Relaxed structures: MgAg2SnS4

In MgAg2SnS4, every Sn atom was replaced by Si, Ge or Pb. Each began in the structure of MgAg2SnS4, and the atoms and the lattice relaxed within its symmetry.

MgAg2SnS4 (P-42m), relaxed in r2SCAN+rVV10 (our DFT code):
{"group": "P-42m", "cell": {"a": 5.625, "c": 5.947}, "sites": [["Ag", "2e", 0, 0.5, 0], ["Mg", "1b", 0.5, 0.5, 0.5], ["S", "4n", 0.2475, 0.2475, 0.2642], ["Sn", "1c", 0, 0, 0.5]]}

MgAg2SnS4 (P-42m), relaxed in mBEEF (VASP):
{"group": "P-42m", "cell": {"a": 5.674, "c": 6.021}, "sites": [["Ag", "2e", 0, 0.5, 0], ["Mg", "1b", 0.5, 0.5, 0.5], ["S", "4n", 0.2469, 0.2469, 0.2683], ["Sn", "1c", 0, 0, 0.5]]}

MgAg2SnS4 (P-42m), relaxed in r2SCAN0 (VASP):
{"group": "P-42m", "cell": {"a": 5.621, "c": 6.0}, "sites": [["Ag", "2e", 0, 0.5, 0], ["Mg", "1b", 0.5, 0.5, 0.5], ["S", "4n", 0.2461, 0.2461, 0.2688], ["Sn", "1c", 0, 0, 0.5]]}

MgAg2SnS4 (P-42m), relaxed in AM05 (SIESTA):
{"group": "P-42m", "cell": {"a": 5.691, "c": 5.87}, "sites": [["Ag", "2e", 0, 0.5, 0], ["Mg", "1b", 0.5, 0.5, 0.5], ["S", "4n", 0.2478, 0.2478, 0.2565], ["Sn", "1c", 0, 0, 0.5]]}

MgAg2SiS4 (P-42m), relaxed in PBEsol (our DFT code):
{"group": "P-42m", "cell": {"a": 5.446, "c": 5.689}, "sites": [["Ag", "2e", 0, 0.5, 0], ["Mg", "1b", 0.5, 0.5, 0.5], ["S", "4n", 0.226, 0.226, 0.279], ["Si", "1c", 0, 0, 0.5]]}

MgAg2SiS4 (P-42m), relaxed in r2SCAN+rVV10 (our DFT code):
{"group": "P-42m", "cell": {"a": 5.415, "c": 5.836}, "sites": [["Ag", "2e", 0, 0.5, 0], ["Mg", "1b", 0.5, 0.5, 0.5], ["S", "4n", 0.2257, 0.2257, 0.2842], ["Si", "1c", 0, 0, 0.5]]}

MgAg2SiS4 (P-42m), relaxed in mBEEF (VASP):
{"group": "P-42m", "cell": {"a": 5.446, "c": 5.908}, "sites": [["Ag", "2e", 0, 0.5, 0], ["Mg", "1b", 0.5, 0.5, 0.5], ["S", "4n", 0.2245, 0.2245, 0.2886], ["Si", "1c", 0, 0, 0.5]]}

MgAg2SiS4 (P-42m), relaxed in AM05 (SIESTA):
{"group": "P-42m", "cell": {"a": 5.458, "c": 5.763}, "sites": [["Ag", "2e", 0, 0.5, 0], ["Mg", "1b", 0.5, 0.5, 0.5], ["S", "4n", 0.2254, 0.2254, 0.2786], ["Si", "1c", 0, 0, 0.5]]}

MgAg2GeS4 (P-42m), relaxed in PBEsol (our DFT code):
{"group": "P-42m", "cell": {"a": 5.518, "c": 5.725}, "sites": [["Ag", "2e", 0, 0.5, 0], ["Ge", "1c", 0, 0, 0.5], ["Mg", "1b", 0.5, 0.5, 0.5], ["S", "4n", 0.2337, 0.2337, 0.2706]]}

MgAg2GeS4 (P-42m), relaxed in r2SCAN+rVV10 (our DFT code):
{"group": "P-42m", "cell": {"a": 5.48, "c": 5.878}, "sites": [["Ag", "2e", 0, 0.5, 0], ["Ge", "1c", 0, 0, 0.5], ["Mg", "1b", 0.5, 0.5, 0.5], ["S", "4n", 0.2332, 0.2332, 0.2766]]}

MgAg2GeS4 (P-42m), relaxed in mBEEF (VASP):
{"group": "P-42m", "cell": {"a": 5.48, "c": 6.031}, "sites": [["Ag", "2e", 0, 0.5, 0], ["Ge", "1c", 0, 0, 0.5], ["Mg", "1b", 0.5, 0.5, 0.5], ["S", "4n", 0.2323, 0.2323, 0.2812]]}

MgAg2GeS4 (P-42m), relaxed in r2SCAN0 (VASP):
{"group": "P-42m", "cell": {"a": 5.475, "c": 5.933}, "sites": [["Ag", "2e", 0, 0.5, 0], ["Ge", "1c", 0, 0, 0.5], ["Mg", "1b", 0.5, 0.5, 0.5], ["S", "4n", 0.2321, 0.2321, 0.2807]]}

MgAg2GeS4 (P-42m), relaxed in AM05 (SIESTA):
{"group": "P-42m", "cell": {"a": 5.546, "c": 5.801}, "sites": [["Ag", "2e", 0, 0.5, 0], ["Ge", "1c", 0, 0, 0.5], ["Mg", "1b", 0.5, 0.5, 0.5], ["S", "4n", 0.234, 0.234, 0.2693]]}

MgAg2PbS4 (P-42m), relaxed in PBEsol (our DFT code):
{"group": "P-42m", "cell": {"a": 5.758, "c": 5.785}, "sites": [["Ag", "2e", 0, 0.5, 0], ["Mg", "1b", 0.5, 0.5, 0.5], ["Pb", "1c", 0, 0, 0.5], ["S", "4n", 0.2571, 0.2571, 0.2456]]}

MgAg2PbS4 (P-42m), relaxed in mBEEF (VASP):
{"group": "P-42m", "cell": {"a": 5.758, "c": 6.01}, "sites": [["Ag", "2e", 0, 0.5, 0], ["Mg", "1b", 0.5, 0.5, 0.5], ["Pb", "1c", 0, 0, 0.5], ["S", "4n", 0.2554, 0.2554, 0.2581]]}

MgAg2PbS4 (P-42m), relaxed in AM05 (SIESTA):
{"group": "P-42m", "cell": {"a": 5.818, "c": 5.821}, "sites": [["Ag", "2e", 0, 0.5, 0], ["Mg", "1b", 0.5, 0.5, 0.5], ["Pb", "1c", 0, 0, 0.5], ["S", "4n", 0.2586, 0.2586, 0.2425]]}

MgAg2GeS4 (P-42m), held on the lattice of MgAg2SnS4, relaxed in r2SCAN (our DFT code):
{"group": "P-42m", "cell": {"a": 5.651, "c": 5.978}, "sites": [["Ag", "2e", 0, 0.5, 0], ["Ge", "1c", 0, 0, 0.5], ["Mg", "1b", 0.5, 0.5, 0.5], ["S", "4n", 0.2308, 0.2308, 0.2798]]}

MgAg2GeS4 (P-42m), held on the lattice of MgAg2SnS4, relaxed in PBEsol (our DFT code):
{"group": "P-42m", "cell": {"a": 5.655, "c": 5.806}, "sites": [["Ag", "2e", 0, 0.5, 0], ["Ge", "1c", 0, 0, 0.5], ["Mg", "1b", 0.5, 0.5, 0.5], ["S", "4n", 0.2318, 0.2318, 0.272]]}

MgAg2GeS4 (P-42m), held on the lattice of MgAg2SnS4, relaxed in r2SCAN+rVV10 (our DFT code):
{"group": "P-42m", "cell": {"a": 5.625, "c": 5.948}, "sites": [["Ag", "2e", 0, 0.5, 0], ["Ge", "1c", 0, 0, 0.5], ["Mg", "1b", 0.5, 0.5, 0.5], ["S", "4n", 0.2312, 0.2312, 0.2787]]}

MgAg2GeS4 (P-42m), held on the lattice of MgAg2SnS4, relaxed in mBEEF (VASP):
{"group": "P-42m", "cell": {"a": 5.675, "c": 6.021}, "sites": [["Ag", "2e", 0, 0.5, 0], ["Ge", "1c", 0, 0, 0.5], ["Mg", "1b", 0.5, 0.5, 0.5], ["S", "4n", 0.2304, 0.2304, 0.2838]]}

MgAg2GeS4 (P-42m), held on the lattice of MgAg2SnS4, relaxed in AM05 (SIESTA):
{"group": "P-42m", "cell": {"a": 5.691, "c": 5.87}, "sites": [["Ag", "2e", 0, 0.5, 0], ["Ge", "1c", 0, 0, 0.5], ["Mg", "1b", 0.5, 0.5, 0.5], ["S", "4n", 0.2321, 0.2321, 0.2703]]}
